Relaxed surfaces of InSeO5H (Pnma)

Miller indices refer to the conventional cell with roughly a = 7.7 Å, b = 7.0 Å, c = 7.8 Å. A slab's termination, or an adsorbate's site, needn't be the most stable one. Unless it was free, the lattice is the bulk crystal's, which may come from another functional.

A (011) slab (12 H, 12 In, 60 O and 12 Se atoms), relaxed in r2SCAN with the first 56 atoms held:
96
Lattice="7.8551 0 0 0 10.3151 0 0 0 31.8949" pbc="T T F"
H 4.923 1.004 11.956
H 6.859 6.161 11.956
O 2.363 1.289 12.214
O 7.493 1.28 12.205
O 1.565 6.447 12.214
O 4.29 6.437 12.205
O 4.916 3.304 12.302
O 6.867 8.462 12.302
O 0.988 3.581 12.552
O 2.939 8.738 12.552
Se 1.001 1.966 12.827
Se 2.926 7.124 12.827
Se 4.929 3.191 13.936
Se 6.854 8.349 13.936
O 4.916 1.577 14.211
O 6.867 6.734 14.211
O 0.988 1.853 14.461
O 6.29 3.868 14.549
O 2.939 7.011 14.461
O 5.492 9.026 14.549
O 3.565 3.878 14.557
O 0.363 9.035 14.557
H 0.996 4.154 14.807
H 2.932 9.311 14.807
O 1.001 4.872 15.457
O 2.926 10.029 15.457
In 4.893 0.25 15.942
In 6.89 5.408 15.942
In 0.965 0.262 15.953
In 2.962 5.419 15.953
O 6.854 0.798 16.438
O 4.929 5.955 16.438
H 6.859 1.516 17.088
H 4.923 6.673 17.088
O 1.565 1.801 17.346
O 4.29 1.792 17.338
O 7.493 6.949 17.338
O 2.363 6.959 17.346
O 6.867 3.816 17.434
O 4.916 8.974 17.434
O 2.939 4.093 17.684
O 0.988 9.25 17.684
Se 2.926 2.478 17.959
Se 1.001 7.636 17.959
Se 6.854 3.703 19.068
Se 4.929 8.861 19.068
O 6.867 2.089 19.343
O 4.916 7.246 19.343
O 2.939 2.365 19.593
O 0.988 7.522 19.593
O 0.363 4.39 19.689
O 5.492 4.38 19.681
O 3.565 9.547 19.689
O 6.29 9.538 19.681
H 2.932 4.666 19.939
H 0.996 9.823 19.939
O 6.81 3.105 7.223
O 4.972 8.262 7.223
Se 6.8 2.732 8.766
Se 4.983 7.889 8.766
O 6.842 1.097 9.027
O 4.941 6.254 9.027
H 2.832 4.175 9.308
H 1.096 9.332 9.308
O 0.317 3.33 9.55
O 3.611 8.487 9.55
O 5.439 3.276 9.569
O 6.344 8.433 9.569
O 2.84 4.603 10.173
O 1.087 9.761 10.173
In 4.891 4.946 10.717
In 6.892 10.103 10.717
In 0.911 4.826 10.879
In 3.017 9.984 10.879
O 4.915 0.365 11.231
O 6.867 5.523 11.231
O 0.988 0.147 20.664
O 2.94 5.304 20.664
In 6.944 0.843 21.016
In 4.838 6 21.016
In 2.964 0.724 21.178
In 0.963 5.881 21.178
O 5.015 1.066 21.722
O 6.768 6.224 21.722
O 7.538 2.34 22.345
O 2.416 2.394 22.326
O 4.244 7.497 22.345
O 1.511 7.551 22.326
H 5.023 1.495 22.587
H 6.759 6.652 22.587
O 1.013 4.573 22.868
O 2.915 9.73 22.868
Se 1.055 2.938 23.129
Se 2.872 8.095 23.129
O 1.045 2.565 24.671
O 2.883 7.722 24.671

A (010) slab (8 H, 8 In, 40 O and 8 Se atoms), relaxed in r2SCAN with the first 28 atoms held:
64
Lattice="7.6472 0 0 0 7.8551 0 0 0 27.2981" pbc="T T F"
O 2.642 1.001 11.918
H 3.611 0.996 11.918
Se 6.562 1.001 11.918
O 7.475 2.363 11.918
In 1.904 2.962 11.918
O 3.983 3.565 11.918
H 0.213 4.923 11.918
O 1.181 4.929 11.918
Se 4.909 4.929 11.918
O 3.996 6.29 11.918
In 1.92 6.89 11.918
O 7.488 7.493 11.918
O 5.549 0.988 13.206
O 5.922 4.916 13.206
O 1.725 2.939 14.093
O 2.098 6.867 14.093
O 0.16 0.363 15.38
In 5.727 0.965 15.38
O 3.651 1.565 15.38
Se 2.738 2.926 15.38
O 6.466 2.926 15.38
H 7.435 2.932 15.38
O 3.664 4.29 15.38
In 5.743 4.893 15.38
O 0.172 5.492 15.38
Se 1.086 6.854 15.38
H 4.036 6.859 15.38
O 5.005 6.854 15.38
O 1.762 3.053 7.139
O 2.061 6.98 7.139
H 7.366 2.998 7.825
H 4.104 6.926 7.825
O 6.409 2.99 8.024
O 5.062 6.918 8.024
O 3.735 1.639 8.319
O 0.089 5.566 8.319
Se 2.751 2.988 8.395
Se 1.073 6.916 8.395
O 0.097 0.42 8.508
In 5.732 1.027 8.52
O 3.727 4.347 8.508
In 5.739 4.955 8.52
O 1.854 2.917 9.772
O 1.969 6.844 9.772
O 5.528 1.009 10.635
O 5.942 4.937 10.635
O 1.705 2.919 16.663
O 2.119 6.846 16.663
O 5.678 1.011 17.526
O 5.793 4.938 17.526
In 1.909 2.9 18.779
O 3.92 3.508 18.79
In 1.915 6.828 18.779
O 7.551 7.435 18.79
Se 6.574 0.939 18.904
Se 4.897 4.867 18.904
O 7.559 2.289 18.979
O 3.912 6.216 18.979
O 2.585 0.937 19.274
O 1.238 4.865 19.274
H 3.543 0.929 19.473
H 0.281 4.857 19.473
O 5.586 0.875 20.159
O 5.885 4.802 20.159

A (210) slab (16 H, 16 In, 80 O and 16 Se atoms), relaxed in r2SCAN with the first 52 atoms held:
128
Lattice="7.6472 0 0 0 15.9182 0 0 0 28.033" pbc="T T F"
O 5.549 0.873 11.668
O 1.725 4.847 11.679
O 5.922 8.832 11.668
O 2.098 12.806 11.679
O 2.642 1.999 12.291
H 3.611 1.997 12.296
Se 6.562 1.999 12.292
Se 2.738 5.96 12.325
O 6.466 5.96 12.325
H 7.435 5.962 12.321
H 0.213 9.956 12.296
O 1.181 9.959 12.291
Se 4.909 9.958 12.292
Se 1.086 13.919 12.325
H 4.036 13.921 12.321
O 5.005 13.919 12.325
O 5.549 3.112 12.938
O 1.725 7.086 12.949
O 5.922 11.071 12.938
O 2.098 15.045 12.949
O 7.488 1.326 13.478
O 3.651 5.288 13.51
O 3.983 9.285 13.478
O 0.172 13.247 13.51
In 1.92 1.029 14.002
In 5.727 4.992 14.031
In 1.904 8.988 14.002
In 5.743 12.951 14.031
O 3.996 0.733 14.523
O 7.475 8.692 14.523
O 0.16 4.695 14.555
O 3.664 12.654 14.555
O 2.098 2.909 15.095
O 5.549 6.894 15.084
O 1.725 10.868 15.095
O 5.922 14.853 15.084
H 0.213 0.059 15.712
O 1.181 0.061 15.708
Se 4.909 0.061 15.708
Se 1.086 4.022 15.741
H 4.036 4.024 15.737
O 5.005 4.022 15.742
O 2.642 8.02 15.708
H 3.611 8.018 15.712
Se 6.562 8.02 15.708
Se 2.738 11.981 15.741
O 6.466 11.981 15.742
H 7.435 11.983 15.737
O 5.922 1.174 16.354
O 2.098 5.148 16.365
O 5.549 9.133 16.354
O 1.725 13.107 16.365
O 4.052 1.096 7.819
O 1.743 7.202 7.76
O 7.419 9.055 7.819
O 2.08 15.161 7.76
O 4.364 4.583 7.852
O 7.107 12.542 7.852
O 6.228 2.653 8.447
O 5.242 10.612 8.447
Se 2.956 0.335 8.68
H 6.903 0.361 8.677
In 3.118 6.009 8.745
Se 0.868 8.295 8.68
H 4.568 8.32 8.677
In 0.706 13.968 8.745
O 4.738 7.383 8.854
O 6.732 15.342 8.854
Se 5.296 3.811 9.018
O 1.698 4.471 9.031
Se 6.175 11.77 9.018
O 2.125 12.43 9.031
H 0.783 4.797 9.067
H 3.04 12.756 9.067
O 1.76 1.287 9.347
O 2.063 9.246 9.347
O 6.262 5.013 9.657
O 5.209 12.972 9.657
O 0.271 7.393 9.961
O 3.553 15.352 9.961
O 4.198 3.385 10.212
O 7.273 11.344 10.212
In 2.011 3.008 10.545
In 1.812 10.967 10.545
In 5.912 6.951 10.55
In 5.559 14.91 10.55
O 3.651 6.532 11.041
O 0.173 14.491 11.041
O 7.531 2.644 11.139
O 3.94 10.603 11.139
O 0.116 3.377 16.894
O 3.707 11.336 16.894
O 7.474 7.448 16.992
O 3.996 15.407 16.992
In 5.636 3.013 17.488
In 2.088 7.029 17.483
In 5.835 10.972 17.488
In 1.735 14.988 17.483
O 3.449 2.636 17.821
O 0.374 10.595 17.821
O 4.094 6.587 18.072
O 7.377 14.547 18.072
O 1.386 1.008 18.376
O 2.438 8.967 18.376
O 5.887 4.734 18.686
O 5.584 12.694 18.686
H 6.864 1.224 18.966
O 5.949 1.55 19.002
Se 2.351 2.21 19.015
H 4.607 9.183 18.966
O 5.522 9.509 19.002
Se 1.473 10.169 19.015
O 0.915 6.597 19.179
O 2.909 14.557 19.179
In 4.529 0.012 19.288
In 6.941 7.971 19.288
H 0.744 5.66 19.357
Se 4.691 5.686 19.353
H 3.079 13.619 19.357
Se 6.779 13.645 19.353
O 1.419 3.368 19.586
O 2.405 11.327 19.586
O 3.284 1.438 20.181
O 3.595 4.925 20.214
O 0.54 9.397 20.181
O 0.228 12.884 20.214
O 5.567 6.778 20.273
O 5.904 14.737 20.273

A (100) slab (8 H, 8 In, 40 O and 8 Se atoms), relaxed in r2SCAN:
64
Lattice="6.9225 0 0 0 7.6472 0 0 0 31.9858" pbc="T T F"
H 5.192 3.092 7.047
O 5.192 3.242 7.996
O 0.407 1.092 8.497
O 3.055 1.092 8.497
O 1.731 6.351 9
In 5.192 1.591 9.071
Se 1.731 0.377 9.154
O 5.192 7.241 9.685
O 1.731 0.461 10.816
H 5.192 3.439 10.892
O 5.192 2.476 10.983
In 1.731 5.861 11.143
Se 5.192 6.439 11.121
O 3.886 5.442 11.155
O 6.497 5.442 11.155
O 1.731 3.739 11.6
O 5.192 7.45 12.41
O 0.438 1.818 13.018
O 3.023 1.818 13.018
In 5.192 1.911 13.007
Se 1.731 2.82 12.967
O 1.731 6.52 13.116
H 1.731 7.488 13.131
O 5.192 3.992 13.637
O 1.731 3.728 14.342
H 5.192 0.205 14.967
O 5.192 1.173 14.971
Se 5.192 4.912 15.005
O 3.906 5.926 15.01
O 6.477 5.926 15.01
In 1.731 5.746 15.056
O 1.731 0.169 15.625
O 5.192 3.992 16.36
In 5.192 1.922 16.929
Se 1.731 1.089 16.981
O 0.445 2.102 16.976
O 3.016 2.102 16.976
H 1.731 4.028 17.019
O 1.731 4.997 17.014
O 5.192 7.551 17.644
O 1.731 0.169 18.349
O 5.192 2.696 18.869
H 5.192 3.664 18.854
O 3.899 5.642 18.967
O 6.485 5.642 18.967
In 1.731 5.735 18.978
Se 5.192 6.644 19.019
O 1.731 3.626 19.575
O 5.192 7.562 20.386
O 0.425 1.618 20.831
O 3.036 1.618 20.831
In 5.192 2.038 20.843
Se 1.731 2.615 20.865
O 1.731 6.299 21.003
H 1.731 7.263 21.094
O 5.192 4.285 21.17
O 1.731 3.418 22.3
Se 5.192 4.201 22.832
In 1.731 5.415 22.914
O 5.192 2.527 22.986
O 3.868 4.916 23.489
O 6.516 4.916 23.489
O 1.731 7.065 23.989
H 1.731 6.916 24.938

A (010) slab (12 H, 12 In, 60 O and 12 Se atoms), relaxed in r2SCAN with the first 36 atoms held:
96
Lattice="7.6472 0 0 0 7.8551 0 0 0 34.2206" pbc="T T F"
O 5.549 0.988 13.206
O 5.922 4.916 13.206
O 1.725 2.939 14.093
O 2.098 6.867 14.093
O 0.16 0.363 15.38
In 5.727 0.965 15.38
O 3.651 1.565 15.38
Se 2.738 2.926 15.38
O 6.466 2.926 15.38
H 7.435 2.932 15.38
O 3.664 4.29 15.38
In 5.743 4.893 15.38
O 0.172 5.492 15.38
Se 1.086 6.854 15.38
H 4.036 6.859 15.38
O 5.005 6.854 15.38
O 1.725 2.939 16.667
O 2.098 6.867 16.667
O 5.549 0.988 17.554
O 5.922 4.916 17.554
O 2.642 1.001 18.841
H 3.611 0.996 18.841
Se 6.562 1.001 18.841
O 7.475 2.363 18.841
In 1.904 2.962 18.841
O 3.983 3.565 18.841
H 0.213 4.923 18.841
O 1.181 4.929 18.841
Se 4.909 4.929 18.841
O 3.996 6.29 18.841
In 1.92 6.89 18.841
O 7.488 7.493 18.841
O 5.549 0.988 20.128
O 5.922 4.916 20.128
O 1.725 2.939 21.015
O 2.098 6.867 21.015
O 1.742 3.003 7.141
O 2.081 6.93 7.141
H 7.364 2.953 7.823
H 4.107 6.881 7.823
O 6.408 2.945 8.029
O 5.063 6.873 8.029
O 3.738 1.591 8.283
O 0.086 5.518 8.283
Se 2.756 2.938 8.376
Se 1.068 6.865 8.376
O 0.099 0.373 8.479
In 5.734 0.982 8.526
O 3.724 4.301 8.479
In 5.737 4.91 8.526
O 1.879 2.862 9.769
O 1.945 6.789 9.769
O 5.543 0.975 10.633
O 5.928 4.903 10.633
Se 6.565 0.977 11.923
O 7.489 2.327 11.892
In 1.94 2.915 11.891
Se 4.906 4.905 11.923
O 3.982 6.254 11.892
In 1.884 6.843 11.891
O 2.641 0.942 11.995
O 4.024 3.52 11.951
O 1.182 4.87 11.995
O 7.447 7.447 11.951
H 3.569 0.919 12.272
H 0.254 4.846 12.272
H 7.393 3.009 21.948
H 4.078 6.936 21.948
O 6.465 2.985 22.225
O 5.006 6.913 22.225
O 0.201 0.408 22.269
In 5.764 1.012 22.329
O 3.665 1.601 22.329
Se 2.742 2.95 22.298
O 3.623 4.335 22.269
In 5.707 4.94 22.329
O 0.158 5.528 22.329
Se 1.082 6.878 22.298
O 1.719 2.952 23.587
O 2.104 6.88 23.587
O 5.702 1.066 24.452
O 5.769 4.993 24.452
In 1.91 2.946 25.694
O 3.923 3.554 25.742
In 1.914 6.873 25.694
O 7.548 7.482 25.742
Se 6.58 0.99 25.845
Se 4.891 4.917 25.845
O 7.561 2.337 25.937
O 3.91 6.264 25.937
O 2.584 0.982 26.192
O 1.24 4.91 26.192
H 3.54 0.974 26.397
H 0.283 4.902 26.397
O 5.566 0.925 27.08
O 5.905 4.852 27.08
